Relaxed structures: Fm-3m CaF2(111) on R3m MoS2(0001)

3 cells of CaF2(111) on 4 of MoS2(0001), with [11-2] along [1-210]; the film is strained by −4.4% and −4.4% in the plane and +4.9% along its normal. The learned potential PET-MAD placed the film on the substrate, for up to three pairs of terminations. DFT then relaxed up to 6 Å on each side of the interface, with the rest of the substrate held and the rest of the film rigid, and the same atoms of each slab alone.

The strained slab of Fm-3m CaF2(111) alone (18 Ca and 36 F atoms), relaxed in r2SCAN+rVV10:
54
Lattice="6.3551 0 0 -3.1776 5.5037 0 0 0 32" pbc="T T F"
F 4.148 0.115 6.916
F 0.97 1.949 6.916
F 4.148 3.784 6.915
Ca 6.266 0.115 7.802
Ca 3.088 1.949 7.802
Ca -0.089 3.784 7.802
F 2.029 0.115 8.662
F 5.207 1.949 8.662
F 2.029 3.784 8.662
F 6.265 0.114 10.212
F 3.087 1.949 10.212
F -0.09 3.784 10.212
Ca 2.028 0.114 11.072
Ca 5.205 1.949 11.072
Ca 2.028 3.783 11.073
F 4.146 0.114 11.929
F 0.969 1.949 11.929
F 4.146 3.783 11.929
F 2.027 0.114 13.495
F 5.204 1.948 13.495
F 2.027 3.783 13.495
Ca 4.145 0.114 14.352
Ca 0.968 1.948 14.352
Ca 4.145 3.783 14.352
F 6.263 0.112 15.208
F 3.085 1.947 15.208
F -0.092 3.781 15.208
F 4.145 0.114 16.782
F 0.968 1.948 16.782
F 4.145 3.783 16.782
Ca 6.264 0.114 17.639
Ca 3.086 1.948 17.639
Ca -0.092 3.783 17.639
F 2.026 0.112 18.494
F 5.204 1.947 18.494
F 2.026 3.781 18.494
F 6.262 0.11 20.068
F 3.084 1.944 20.068
F -0.093 3.779 20.068
Ca 2.021 0.111 20.933
Ca 5.199 1.946 20.933
Ca 2.021 3.78 20.933
F 4.143 0.108 21.787
F 0.966 1.943 21.787
F 4.143 3.778 21.787
F 2.031 0.112 23.338
F 5.208 1.947 23.338
F 2.031 3.781 23.338
Ca 4.147 0.109 24.207
Ca 0.97 1.944 24.207
Ca 4.147 3.778 24.207
F 6.267 0.112 25.104
F 3.089 1.946 25.104
F -0.088 3.781 25.104
